Relaxed point defects in SnSc2Na2S6 (C2/m)

Each is one defect in a periodic cell, named by the atoms that it adds and removes. Nearby atoms may have rearranged, and its site needn't be the most stable one. Unless it was free, the lattice is the bulk crystal's, which may come from another functional.

One S vacancy (Na10S29Sc10Sn5, charge +2), loosely relaxed in r2SCAN:
54
Lattice="-8.5831 0 6.6987 0 11.222 0 -7.5539 5.611 -6.7424" pbc="T T T"
Sc -7.541 14.939 -6.724
S -6.463 5.667 -5.319
S -6.518 13.043 -5.328
Na -5.411 3.723 -3.358
Na -8.623 9.34 -3.354
Na -8.624 13.123 -3.361
Na -11.837 14.958 -3.38
Na -5.278 7.306 -3.287
S -10.654 9.354 -1.554
S -7.492 7.457 -1.47
S -4.319 9.335 -1.465
S -7.554 11.239 -1.459
S -10.744 13.077 -1.454
S -13.984 14.992 -1.467
S -7.509 3.749 -1.435
S -10.826 5.621 -1.443
S -4.312 5.566 -1.404
S -14.016 7.573 -1.364
S -14.078 11.201 -1.4
S -4.258 13.07 -1.428
Sc -12.653 9.397 -0.211
Sc -9.684 3.744 -0.011
Sc -3.239 3.697 0.045
Sn -12.917 5.642 -0.023
Sn -6.441 5.592 0.001
Sc -9.63 7.457 -0.024
Sc -3.276 7.494 0.011
Sc -6.463 9.343 -0.018
Sn -3.274 11.185 -0.003
Sn -9.629 11.264 -0.007
Sc -6.445 13.105 0.006
Sc -12.887 13.153 -0.024
S -2.09 1.847 1.446
S -11.87 3.784 1.433
S -8.554 5.618 1.426
S -1.993 5.59 1.414
S -5.39 7.463 1.436
S -11.882 7.56 1.376
S -8.63 9.373 1.4
S -2.166 9.356 1.419
S -11.807 11.216 1.375
S -5.334 11.208 1.438
S -8.613 13.097 1.441
S -5.373 3.743 1.469
Na -4.303 1.826 3.348
Na -7.509 3.732 3.339
Na -7.494 7.537 3.313
Na -10.815 9.371 3.251
Na -10.781 13.123 3.296
S -9.709 7.566 5.147
S -9.753 11.142 5.187
S -9.594 3.734 5.331
Sc -8.728 1.663 6.531
Sn -8.716 5.817 6.481

One S vacancy (Na10S29Sc10Sn5, charge -2), loosely relaxed in r2SCAN:
54
Lattice="-8.5831 0 6.6987 0 11.222 0 -7.5539 5.611 -6.7424" pbc="T T T"
Sn -7.517 11.22 -6.657
S -6.415 9.022 -5.259
S -6.415 13.426 -5.262
Na -11.853 7.494 -3.378
Na -8.598 9.35 -3.434
Na -8.597 13.09 -3.439
Na -11.853 14.95 -3.379
Na -5.225 3.653 -3.292
Na -5.223 7.566 -3.294
S -14.013 7.603 -1.612
S -14.008 14.825 -1.611
S -7.516 3.754 -1.482
S -4.375 5.612 -1.456
S -7.516 7.462 -1.481
S -10.695 9.332 -1.482
S -13.825 11.218 -1.5
S -7.583 11.218 -1.472
S -10.692 13.101 -1.487
S -4.299 9.39 -1.423
S -4.291 13.049 -1.429
S -10.976 5.609 -1.333
Sc -12.922 9.324 -0.069
Sc -12.914 13.108 -0.067
Sc -9.741 3.728 0.004
Sc -3.227 3.765 0.03
Sn -6.477 5.609 -0.042
Sc -9.738 7.485 0.004
Sc -3.224 7.46 0.031
Sc -6.467 9.34 -0.025
Sn -9.69 11.22 -0.032
Sn -3.205 11.221 0.026
Sc -6.463 13.1 -0.032
Sn -13.108 5.607 0.168
S -2.096 1.852 1.403
S -5.438 3.728 1.411
S -8.552 5.606 1.395
S -5.438 7.492 1.411
S -8.6 9.382 1.415
S -2.095 9.375 1.404
S -11.783 11.214 1.392
S -5.318 11.223 1.427
S -8.592 13.062 1.409
S -11.748 3.636 1.48
S -2.381 5.612 1.532
S -11.748 7.577 1.48
Na -10.738 9.412 3.314
Na -10.733 13.029 3.311
Na -7.517 3.827 3.352
Na -7.519 7.389 3.351
S -9.769 3.703 5.167
S -9.768 7.516 5.165
S -9.645 11.224 5.292
Sc -8.585 2.021 6.459
Sc -8.585 9.203 6.457

One Sc vacancy (Na10S30Sc9Sn5, charge -3), relaxed in r2SCAN:
54
Lattice="-8.5831 0 6.6987 0 11.222 0 -7.5539 5.611 -6.7424" pbc="T T T"
S -6.505 13.097 -5.367
S -6.362 5.522 -5.246
S -6.38 9.537 -5.204
Na -8.576 9.273 -3.48
Na -5.342 3.712 -3.41
Na -5.466 7.469 -3.445
Na -8.589 13.079 -3.427
S -7.527 3.733 -1.483
S -13.848 7.49 -1.538
S -10.712 9.367 -1.454
S -13.997 11.219 -1.52
S -7.577 11.219 -1.459
S -10.726 13.098 -1.502
S -4.301 13.095 -1.496
S -13.964 14.96 -1.52
S -10.812 5.608 -1.423
S -4.383 5.618 -1.413
S -7.538 7.469 -1.446
S -4.312 9.328 -1.422
Sn -13.013 5.676 -0.057
Sc -12.931 13.099 -0.053
Sc -9.694 3.727 -0.035
Sc -3.135 3.693 -0.015
Sn -6.456 5.604 -0.009
Sc -9.711 7.497 -0.008
Sc -3.2 7.489 0.003
Sc -13.002 9.311 -0.037
Sc -6.441 9.335 -0.017
Sn -9.678 11.213 -0.039
Sn -3.123 11.293 0.004
Sc -6.418 13.11 -0.04
S -11.819 3.715 1.374
S -5.424 3.762 1.407
S -8.556 5.608 1.411
S -11.836 7.485 1.438
S -8.605 9.346 1.436
S -11.75 11.231 1.367
S -5.323 11.214 1.372
S -8.595 13.084 1.392
S -2.284 1.879 1.489
S -2.134 5.603 1.464
S -5.404 7.488 1.452
S -2.168 9.354 1.471
Na -4.293 1.877 3.346
Na -4.288 9.387 3.346
Na -7.555 3.664 3.426
Na -7.544 7.473 3.376
Na -10.793 9.317 3.357
Na -10.662 13.078 3.397
S -9.752 3.926 5.157
S -9.772 11.128 5.197
S -9.627 7.487 5.317
Sn -8.578 5.502 6.696
Sc -8.58 9.463 6.696

One Sc vacancy (Na10S30Sc9Sn5, charge -2, atomic moments summing to 0.6 μB), relaxed in r2SCAN:
54
Lattice="-8.5831 0 6.6987 0 11.222 0 -7.5539 5.611 -6.7424" pbc="T T T"
S -6.378 5.518 -5.264
S -6.489 13.085 -5.338
S -6.394 9.516 -5.237
Na -8.588 9.285 -3.458
Na -5.342 3.709 -3.385
Na -5.451 7.456 -3.434
Na -8.592 13.089 -3.409
S -7.527 3.741 -1.477
S -13.866 7.492 -1.53
S -7.53 7.474 -1.451
S -10.704 9.376 -1.464
S -14.013 11.222 -1.511
S -7.571 11.222 -1.46
S -10.729 13.095 -1.497
S -4.295 13.095 -1.48
S -13.972 14.96 -1.516
S -10.809 5.609 -1.436
S -4.373 5.618 -1.415
S -4.3 9.339 -1.428
Sn -12.993 5.674 -0.07
Sc -12.953 9.305 -0.08
Sc -12.913 13.103 -0.059
Sc -9.694 3.731 -0.035
Sc -3.18 3.69 0.03
Sn -6.462 5.606 -0.014
Sc -9.703 7.494 -0.012
Sc -3.217 7.49 0.009
Sc -6.441 9.342 -0.016
Sn -16.134 11.166 -0.043
Sn -9.671 11.219 -0.035
Sn -3.137 11.282 0.012
Sc -6.428 13.106 -0.035
S -11.837 3.732 1.381
S -5.429 3.767 1.417
S -8.562 5.61 1.412
S -11.841 7.486 1.428
S -5.403 7.483 1.444
S -8.607 9.353 1.43
S -11.759 11.231 1.365
S -5.321 11.218 1.383
S -8.605 13.087 1.398
S -2.269 1.879 1.483
S -2.121 5.609 1.463
S -2.157 9.348 1.463
Na -4.294 1.877 3.347
Na -10.795 9.319 3.338
Na -4.288 9.378 3.342
Na -7.544 3.67 3.41
Na -7.534 7.48 3.36
Na -10.684 13.065 3.385
S -9.732 3.889 5.201
S -9.762 11.128 5.2
S -9.641 7.462 5.286
Sc -8.585 9.443 6.683

One Sn vacancy (Na10S30Sc10Sn4, charge -4), relaxed in r2SCAN:
54
Lattice="-8.5831 0 6.6987 0 11.222 0 -7.5539 5.611 -6.7424" pbc="T T T"
S -6.449 5.603 -5.348
S -6.409 9.239 -5.235
S -6.407 13.202 -5.235
Na -8.57 9.439 -3.514
Na -8.574 12.992 -3.52
Na -5.38 3.747 -3.427
Na -11.838 7.545 -3.394
Na -5.383 7.461 -3.433
S -13.772 11.216 -1.576
S -7.513 3.749 -1.469
S -10.809 5.603 -1.478
S -4.377 5.612 -1.454
S -13.962 7.466 -1.515
S -7.51 7.464 -1.465
S -10.694 9.331 -1.471
S -10.695 13.111 -1.478
S -13.959 14.972 -1.505
S -4.328 9.359 -1.435
S -7.583 11.22 -1.446
S -4.324 13.075 -1.433
Sn -9.701 11.222 -0.055
Sc -9.692 3.711 -0.033
Sc -3.085 3.819 -0.01
Sn -12.937 5.614 -0.02
Sn -6.436 5.602 0.004
Sc -3.083 7.401 -0.005
Sc -9.695 7.499 -0.035
Sc -16.131 7.633 -0.046
Sc -6.441 9.33 -0.018
Sc -13.053 9.419 -0.045
Sn -3.205 11.216 -0.033
Sc -13.052 13.011 -0.044
Sc -6.442 13.114 -0.019
S -5.44 3.714 1.425
S -11.811 3.757 1.38
S -8.555 5.609 1.394
S -11.805 7.46 1.385
S -5.444 7.498 1.418
S -8.623 9.361 1.413
S -11.764 11.215 1.398
S -5.33 11.224 1.429
S -8.621 13.075 1.415
S -2.175 1.858 1.451
S -2.362 5.607 1.524
S -2.176 9.361 1.457
Na -4.296 9.284 3.342
Na -10.755 9.361 3.375
Na -10.757 13.08 3.372
Na -7.56 3.83 3.463
Na -7.565 7.39 3.463
S -9.726 3.621 5.184
S -9.729 7.589 5.182
S -9.691 11.222 5.296
Sc -8.583 9.191 6.693

One Sn vacancy (Na10S30Sc10Sn4, charge -3, atomic moments summing to 0.6 μB), relaxed in r2SCAN:
54
Lattice="-8.5831 0 6.6987 0 11.222 0 -7.5539 5.611 -6.7424" pbc="T T T"
S -6.436 5.61 -5.334
S -6.42 9.233 -5.235
S -6.419 13.209 -5.232
Na -8.571 9.418 -3.485
Na -8.571 13.021 -3.485
Na -5.37 3.748 -3.407
Na -5.367 7.471 -3.407
S -7.509 3.747 -1.462
S -10.807 5.604 -1.483
S -4.364 5.61 -1.456
S -13.959 7.463 -1.501
S -7.509 7.468 -1.463
S -10.724 9.341 -1.473
S -13.864 11.217 -1.523
S -10.727 13.096 -1.476
S -13.961 14.972 -1.498
S -4.329 9.372 -1.441
S -7.587 11.218 -1.444
S -4.33 13.066 -1.441
Sn -9.701 11.219 -0.052
Sc -9.693 3.714 -0.041
Sc -3.095 3.783 -0.045
Sn -12.92 5.607 -0.026
Sn -6.433 5.606 -0.002
Sc -3.095 7.436 -0.041
Sc -9.693 7.497 -0.041
Sc -6.443 9.328 -0.012
Sc -13.042 9.39 -0.012
Sn -3.215 11.219 -0.027
Sc -13.041 13.044 -0.008
Sc -6.445 13.112 -0.012
S -2.174 1.855 1.445
S -5.409 3.73 1.423
S -11.807 3.76 1.39
S -8.547 5.608 1.391
S -11.808 7.454 1.388
S -5.412 7.484 1.419
S -8.627 9.357 1.41
S -2.176 9.363 1.449
S -11.772 11.216 1.402
S -5.33 11.222 1.428
S -8.629 13.08 1.41
S -2.271 5.61 1.471
Na -4.288 1.915 3.345
Na -4.298 9.296 3.34
Na -7.562 3.808 3.434
Na -7.564 7.41 3.433
Na -10.77 9.353 3.354
Na -10.77 13.079 3.355
S -9.716 3.617 5.179
S -9.715 7.592 5.182
S -9.7 11.217 5.28
Sc -8.582 1.98 6.694
Sc -8.582 9.235 6.694

One interstitial S atom (Na10S31Sc10Sn5, charge -2), relaxed in r2SCAN:
56
Lattice="-8.5831 0 6.6987 0 11.222 0 -7.5539 5.611 -6.7424" pbc="T T T"
S -6.59 5.576 -5.329
S -6.503 9.353 -5.346
S -6.479 13.076 -5.299
Na -5.353 3.722 -3.457
Na -11.809 7.445 -3.375
Na -8.635 9.33 -3.367
Na -8.588 13.056 -3.399
Na -11.842 14.951 -3.39
Na -5.625 7.419 -3.31
S -14.063 11.237 -1.572
S -14.053 14.864 -1.556
S -7.457 3.684 -1.547
S -10.699 5.619 -1.457
S -4.294 5.59 -1.495
S -14.035 7.538 -1.541
S -4.272 9.321 -1.482
S -7.496 11.183 -1.503
S -10.743 13.09 -1.532
S -4.256 13.058 -1.502
S -7.537 7.462 -1.405
S -10.734 9.266 -1.444
Sn -12.997 5.515 -0.15
Sc -12.951 9.457 -0.192
Sc -9.659 3.725 -0.097
Sn -6.348 5.558 -0.072
Sn -9.663 11.212 -0.07
Sc -12.913 13.069 -0.084
Sc -6.438 13.08 -0.074
Sc -3.191 3.69 -0.035
Sn -0.015 5.599 0.002
Sc -3.227 7.484 0.001
Sc -6.446 9.323 -0.02
Sc -0.015 9.324 0.01
Sn -3.221 11.201 -0.036
Sc -9.674 7.422 0.117
S -11.823 3.642 1.332
S -8.351 5.504 1.342
S -11.842 11.217 1.348
S -2.155 1.844 1.415
S -5.31 3.672 1.394
S -2.13 5.58 1.432
S -5.351 7.463 1.423
S -12.315 7.563 1.446
S -2.183 9.343 1.438
S -8.565 9.398 1.416
S -5.3 11.212 1.398
S -8.574 13.091 1.361
S -10.651 6.743 2.297
Na -7.492 3.689 3.293
Na -7.567 7.476 3.278
Na -10.746 9.408 3.298
Na -10.728 13.077 3.256
S -9.652 3.742 5.211
S -9.72 11.193 5.223
S -9.646 7.458 5.318
Sc -8.576 1.857 6.651

One interstitial Sc atom (Na10S30Sc11Sn5, charge +3), loosely relaxed in r2SCAN:
56
Lattice="-8.5831 0 6.6987 0 11.222 0 -7.5539 5.611 -6.7424" pbc="T T T"
Sc -7.553 7.426 -6.692
Sc -7.55 14.958 -6.694
S -6.432 5.583 -5.274
S -6.464 9.402 -5.075
S -6.464 12.983 -5.07
Na -5.384 3.838 -3.384
Na -5.379 7.324 -3.383
Na -8.789 9.239 -3.4
Sc -5.356 11.192 -3.421
Na -8.792 13.149 -3.398
S -4.294 9.404 -1.687
S -7.457 11.193 -1.697
S -4.304 12.983 -1.697
S -7.548 3.732 -1.524
S -10.819 5.585 -1.465
S -4.323 5.581 -1.5
S -7.549 7.433 -1.528
S -13.962 7.472 -1.369
S -10.772 9.39 -1.397
S -10.772 12.996 -1.392
S -13.961 14.912 -1.37
S -14.006 11.193 -1.329
Sc -3.193 3.734 -0.096
Sn -6.458 5.585 -0.087
Sc -3.194 7.424 -0.089
Sc -6.449 9.272 -0.133
Sn -9.587 11.191 -0.114
Sc -6.449 13.112 -0.132
Sc -9.666 3.741 -0.027
Sn -12.875 5.58 0.018
Sc -9.664 7.426 -0.026
Sn -3.187 11.196 -0.025
Sc -12.876 9.291 0.079
Sc -12.879 13.096 0.079
S -5.359 3.699 1.303
S -5.357 7.468 1.308
S -8.56 9.399 1.32
S -5.326 11.191 1.258
S -8.564 12.985 1.322
S -2.217 1.857 1.38
S -8.505 5.584 1.406
S -2.103 5.579 1.37
S -2.216 9.308 1.377
S -11.788 3.727 1.465
S -11.79 7.433 1.461
S -11.934 11.194 1.666
Na -4.372 1.806 3.311
Na -10.546 9.266 3.313
Na -4.363 9.361 3.315
Na -10.55 13.115 3.315
Na -7.399 3.741 3.362
Na -7.395 7.43 3.365
S -9.561 3.692 5.274
S -9.565 7.469 5.275
S -9.668 11.191 5.29
Sn -8.596 5.58 6.675

One interstitial Sn atom (Na10S30Sc10Sn6, charge +4), relaxed in r2SCAN:
56
Lattice="-8.5831 0 6.6987 0 11.222 0 -7.5539 5.611 -6.7424" pbc="T T T"
Sc -7.53 7.537 -6.668
Sn -7.541 11.222 -6.69
Sc -7.528 14.906 -6.671
S -6.452 9.371 -5.251
S -6.455 13.072 -5.252
S -6.586 5.611 -5.044
S -9.667 7.373 -5.047
S -9.669 15.072 -5.043
Na -5.215 3.629 -3.401
Sn -8.619 5.612 -3.39
Na -5.206 7.589 -3.394
Na -8.618 9.503 -3.393
Na -8.616 12.94 -3.392
S -7.565 3.849 -1.733
S -10.645 5.609 -1.742
S -7.562 7.371 -1.74
S -10.775 9.371 -1.526
S -14.071 11.22 -1.478
S -7.541 11.221 -1.489
S -10.778 13.073 -1.528
S -4.36 5.609 -1.442
S -14.002 7.405 -1.401
S -4.208 9.342 -1.402
S -4.21 13.106 -1.403
S -14.002 15.039 -1.402
Sc -9.706 3.689 -0.112
Sc -9.705 7.531 -0.113
Sn -9.693 11.223 -0.088
Sc -6.409 13.027 -0.053
Sc -3.27 3.808 0.014
Sn -12.907 5.61 -0.039
Sn -6.449 5.611 -0.02
Sc -3.273 7.414 0.013
Sc -12.906 9.393 -0.041
Sc -6.402 9.421 -0.05
Sn -3.229 11.223 -0.017
Sc -12.907 13.05 -0.04
S -11.814 3.815 1.323
S -8.574 5.611 1.261
S -11.812 7.404 1.321
S -8.589 9.328 1.295
S -8.592 13.114 1.298
S -5.466 3.73 1.365
S -5.469 7.49 1.365
S -11.746 11.223 1.397
S -5.318 11.226 1.408
S -2.139 5.611 1.451
Na -7.62 3.782 3.308
Na -7.621 7.433 3.309
Na -4.464 1.987 3.365
Na -4.467 9.236 3.358
Na -10.64 9.403 3.352
Na -10.643 13.053 3.354
S -9.67 3.721 5.361
S -9.673 7.502 5.36
S -9.686 11.221 5.4

One interstitial Sn atom (Na10S30Sc10Sn6, charge +2), relaxed in r2SCAN:
56
Lattice="-8.5831 0 6.6987 0 11.222 0 -7.5539 5.611 -6.7424" pbc="T T T"
S -6.407 5.613 -5.356
S -6.514 9.353 -5.354
S -6.507 13.098 -5.355
Na -5.498 3.671 -3.413
Na -5.498 7.552 -3.417
Na -8.66 9.367 -3.44
Na -8.662 13.073 -3.441
S -4.309 5.613 -1.576
S -7.529 3.778 -1.48
S -10.804 5.607 -1.457
S -7.528 7.444 -1.479
S -13.95 7.479 -1.52
S -10.751 9.358 -1.489
S -4.3 9.36 -1.52
S -14.056 11.214 -1.523
S -7.591 11.221 -1.501
S -10.755 13.089 -1.492
S -4.299 13.082 -1.519
S -13.948 14.959 -1.511
Sc -9.67 3.698 -0.066
Sc -3.241 3.699 -0.063
Sn -12.931 5.614 -0.128
Sn -6.45 5.609 -0.071
Sc -9.672 7.52 -0.065
Sc -3.236 7.524 -0.065
Sc -12.925 9.376 -0.084
Sc -6.453 9.363 -0.062
Sn -9.674 11.224 -0.055
Sn -3.239 11.219 -0.07
Sc -12.928 13.056 -0.093
Sc -6.455 13.082 -0.066
Sn -16.109 11.225 -0.045
S -2.103 5.611 1.323
S -5.379 7.439 1.348
S -2.156 1.865 1.36
S -11.863 3.733 1.421
S -5.382 3.779 1.352
S -11.863 7.489 1.414
S -8.61 9.359 1.388
S -2.154 9.355 1.363
S -11.797 11.221 1.352
S -5.322 11.224 1.376
S -8.61 13.082 1.388
S -8.601 5.608 1.452
Na -4.245 1.859 3.313
Na -7.405 3.661 3.281
Sn -10.743 5.608 3.273
Na -7.406 7.552 3.283
Na -4.248 9.367 3.309
Na -10.746 9.467 3.287
Na -10.745 12.974 3.287
S -9.627 7.483 5.149
S -9.633 3.738 5.151
S -9.696 11.222 5.221
Sc -8.567 1.846 6.655
Sc -8.566 9.377 6.66

S in place of one Na atom (Na9S31Sc10Sn5, charge +1), loosely relaxed in r2SCAN:
55
Lattice="-8.5831 0 6.6987 0 11.222 0 -7.5539 5.611 -6.7424" pbc="T T T"
Sc -7.571 7.561 -6.604
S -6.412 5.622 -5.291
S -6.475 13.111 -5.338
S -6.493 9.454 -5.248
S -9.656 7.872 -4.865
Na -5.402 3.738 -3.365
Na -5.458 7.463 -3.413
Na -8.573 12.983 -3.397
Na -11.8 14.895 -3.41
S -9.015 9.138 -3.316
S -10.467 9.174 -1.805
S -4.357 9.34 -1.619
S -10.803 5.554 -1.478
S -4.317 5.591 -1.47
S -14.041 11.234 -1.503
S -10.703 13.041 -1.495
S -13.962 15.005 -1.507
S -7.497 3.684 -1.436
S -7.441 7.311 -1.41
S -14.046 7.499 -1.428
S -7.5 11.236 -1.439
S -4.199 13.118 -1.306
Sn -3.356 11.026 -0.174
Sc -9.615 7.369 -0.057
Sc -3.233 7.523 -0.112
Sn -9.565 11.266 -0.058
Sc -12.896 13.124 -0.08
Sc -16.109 14.985 -0.064
Sc -9.665 3.705 -0.027
Sn -12.895 5.613 -0.036
Sn -6.426 5.573 0.032
Sc -6.469 9.289 -0.049
Sc -13.099 9.38 0.014
Sc -6.439 13.113 0.031
Sc -3.249 3.881 0.073
S -2.132 5.801 1.326
S -11.83 7.536 1.288
S -8.63 9.328 1.336
S -11.717 11.165 1.256
S -11.848 3.73 1.407
S -8.586 5.568 1.446
S -5.349 7.496 1.416
S -2.18 9.42 1.375
S -5.29 11.179 1.406
S -8.606 13.057 1.449
S -5.399 3.77 1.502
Na -7.492 7.497 3.301
Na -10.713 9.356 3.258
Na -10.754 13.137 3.342
Na -4.461 1.742 3.388
Na -7.568 3.74 3.374
S -9.623 7.563 5.174
S -9.656 3.756 5.332
S -9.743 11.341 5.371
Sn -8.622 5.689 6.65

S in place of one Na atom (Na9S31Sc10Sn5, charge +3), loosely relaxed in r2SCAN:
55
Lattice="-8.5831 0 6.6987 0 11.222 0 -7.5539 5.611 -6.7424" pbc="T T T"
Sn -7.578 11.272 -6.699
Sc -7.514 7.498 -6.586
S -6.4 5.579 -5.259
S -6.468 13.097 -5.299
S -6.5 9.406 -5.164
S -9.578 7.713 -4.741
Na -5.242 7.364 -3.463
Na -5.338 3.676 -3.359
Na -8.582 13.142 -3.399
S -8.879 8.94 -3.174
S -7.721 7.667 -1.982
S -10.531 9.282 -1.968
S -4.323 9.3 -1.656
S -10.827 5.565 -1.531
S -14.043 11.217 -1.46
S -7.522 11.347 -1.507
S -10.711 13.078 -1.504
S -13.989 14.989 -1.508
S -7.441 3.787 -1.414
S -4.374 5.55 -1.374
S -14.035 7.513 -1.392
S -4.164 13.127 -1.245
Sc -9.716 7.435 -0.16
Sc -6.468 9.424 -0.192
Sn -3.338 10.994 -0.215
Sc -9.7 3.735 -0.061
Sc -3.206 7.502 -0.06
Sc -12.909 13.122 -0.07
Sn -12.913 5.591 -0.048
Sn -9.551 11.379 -0.02
Sc -6.436 13.124 0.038
Sc -16.111 14.957 -0.038
Sc -13.133 9.397 0.095
Sc -3.191 3.844 0.174
Sn -6.332 5.387 0.198
S -5.509 7.515 1.238
S -8.635 9.344 1.185
S -8.553 5.682 1.299
S -11.788 7.527 1.266
S -5.325 11.133 1.341
S -11.704 11.184 1.265
S -11.821 3.752 1.396
S -2.224 9.403 1.395
S -2.132 5.745 1.484
S -8.586 13.142 1.466
S -5.358 3.694 1.64
Na -10.649 9.361 3.246
Na -7.535 7.511 3.307
Na -4.323 9.258 3.313
Na -4.532 1.641 3.393
Na -7.618 3.78 3.439
Na -10.74 13.124 3.366
S -9.645 7.492 5.236
S -9.668 3.739 5.437
S -9.712 11.312 5.38

S in place of one Na atom (Na9S31Sc10Sn5, charge -1), loosely relaxed in r2SCAN:
55
Lattice="-8.5831 0 6.6987 0 11.222 0 -7.5539 5.611 -6.7424" pbc="T T T"
S -6.419 5.608 -5.351
S -6.574 9.343 -5.275
S -6.484 13.106 -5.308
Na -5.412 3.749 -3.382
Na -5.403 7.488 -3.424
Na -8.603 12.952 -3.38
Na -11.783 14.933 -3.423
S -9.748 8.748 -2.578
S -7.496 3.72 -1.451
S -10.828 5.578 -1.496
S -4.278 5.571 -1.471
S -13.925 7.518 -1.499
S -4.256 9.352 -1.522
S -4.279 13.091 -1.497
S -13.936 14.976 -1.496
S -7.345 7.338 -1.449
S -14.059 11.242 -1.435
S -7.53 11.262 -1.41
S -10.693 13.193 -1.416
S -10.924 9.814 -1.348
Sc -9.657 7.604 -0.325
Sc -3.201 7.466 -0.054
Sc -6.425 9.322 -0.076
Sn -3.186 11.19 -0.097
Sc -3.18 3.727 -0.021
Sc -9.639 3.83 -0.002
Sn -12.889 5.626 -0.04
Sn -6.388 5.591 0.004
Sn -0.018 5.626 0.008
Sc -12.87 13.124 -0.022
Sc -6.398 13.103 -0.037
Sc -13.052 9.342 0.102
Sn -9.56 11.379 0.089
S -2.155 1.76 1.308
S -11.808 7.482 1.347
S -8.595 9.349 1.328
S -11.839 3.771 1.434
S -2.106 5.621 1.383
S -8.55 5.705 1.358
S -5.313 7.489 1.434
S -2.126 9.342 1.379
S -11.794 11.248 1.421
S -5.304 11.176 1.362
S -5.34 3.762 1.45
S -8.554 13.162 1.496
Na -4.343 1.725 3.24
Na -7.493 3.842 3.346
Na -7.489 7.525 3.291
Na -10.705 9.311 3.263
Na -10.751 13.118 3.332
S -9.62 3.744 5.224
S -9.614 7.477 5.2
S -9.646 11.197 5.16
Sc -8.585 1.862 6.648
Sc -8.569 9.33 6.65

S in place of one Na atom (Na9S31Sc10Sn5, charge -3), relaxed in r2SCAN:
55
Lattice="-8.5831 0 6.6987 0 11.222 0 -7.5539 5.611 -6.7424" pbc="T T T"
S -6.398 5.625 -5.361
S -6.542 9.353 -5.339
S -6.514 13.168 -5.305
S -9.873 8.507 -4.128
Na -5.537 7.513 -3.418
Na -11.788 14.94 -3.406
Na -5.385 3.73 -3.344
Na -8.574 12.933 -3.275
S -4.308 9.308 -1.574
S -7.516 3.73 -1.462
S -13.928 7.499 -1.52
S -14.021 11.263 -1.455
S -10.794 13.227 -1.457
S -13.964 15.003 -1.493
S -4.319 5.529 -1.404
S -10.782 5.615 -1.446
S -7.503 7.426 -1.441
S -7.354 11.24 -1.422
S -10.838 9.303 -1.335
S -4.23 13.17 -1.345
Sn -3.335 11.101 -0.163
Sc -3.225 7.451 -0.114
Sc -9.645 3.745 0.012
Sn -12.863 5.603 -0.017
Sn -6.451 5.623 -0.006
Sc -9.684 7.516 -0.008
Sc -6.502 9.347 -0.029
Sn -9.653 11.236 0.023
Sn -16.112 11.264 -0.033
Sc -12.868 13.118 -0.007
Sc -6.473 13.1 0.029
Sc -12.883 9.409 0.05
Sc -3.109 3.696 0.318
S -1.879 1.503 1.225
S -2.187 9.333 1.328
S -8.563 5.632 1.445
S -2.047 5.821 1.389
S -5.314 7.491 1.404
S -5.288 11.2 1.435
S -11.835 3.764 1.455
S -5.409 3.816 1.474
S -11.867 7.472 1.461
S -8.522 9.226 1.475
S -11.998 11.279 1.52
S -8.532 13.258 1.513
Na -7.431 7.469 3.319
Na -10.711 9.373 3.256
Na -10.748 13.138 3.332
Na -4.484 1.735 3.441
Na -7.514 3.841 3.363
S -9.596 7.506 5.172
S -9.705 11.244 5.209
S -9.651 3.81 5.278
Sc -8.431 1.939 6.535
Sc -8.58 9.362 6.646

S in place of one Na atom (Na9S31Sc10Sn5, charge +2, atomic moments summing to 0.7 μB), loosely relaxed in r2SCAN:
55
Lattice="-8.5831 0 6.6987 0 11.222 0 -7.5539 5.611 -6.7424" pbc="T T T"
Sc -7.526 7.519 -6.628
S -6.402 5.604 -5.284
S -6.461 13.106 -5.318
S -6.509 9.417 -5.208
S -9.65 7.749 -4.819
Na -5.372 3.724 -3.366
Na -5.38 7.417 -3.432
Na -8.559 13.061 -3.385
S -9.069 9.053 -3.344
S -10.538 9.204 -1.958
S -4.339 9.302 -1.624
S -10.808 5.565 -1.509
S -7.45 7.378 -1.495
S -14.039 11.231 -1.483
S -10.698 13.054 -1.488
S -13.965 15.005 -1.503
S -7.481 3.716 -1.442
S -4.315 5.583 -1.44
S -14.039 7.515 -1.422
S -7.531 11.263 -1.45
S -4.185 13.115 -1.298
Sn -3.359 11.005 -0.199
Sc -9.609 7.381 -0.108
Sc -3.227 7.514 -0.058
Sc -6.471 9.311 -0.089
Sc -12.897 13.129 -0.075
Sc -9.673 3.729 -0.047
Sn -12.89 5.613 -0.042
Sn -6.425 5.575 0.005
Sn -0.023 5.676 -0.004
Sn -9.536 11.361 0.02
Sc -6.425 13.128 0.029
Sc -16.108 14.971 -0.05
Sc -3.257 3.871 0.093
Sc -13.125 9.394 0.059
S -11.8 7.544 1.254
S -8.649 9.337 1.286
S -11.71 11.178 1.267
S -11.835 3.744 1.395
S -8.571 5.613 1.397
S -2.119 5.755 1.416
S -5.393 7.491 1.387
S -2.19 9.418 1.387
S -5.302 11.162 1.374
S -5.4 3.769 1.514
S -8.577 13.125 1.482
Na -7.51 7.508 3.312
Na -10.7 9.342 3.258
Na -4.264 9.284 3.326
Na -4.545 1.69 3.366
Na -7.574 3.786 3.395
Na -10.745 13.149 3.356
S -9.639 7.526 5.219
S -9.666 3.751 5.389
S -9.737 11.321 5.369
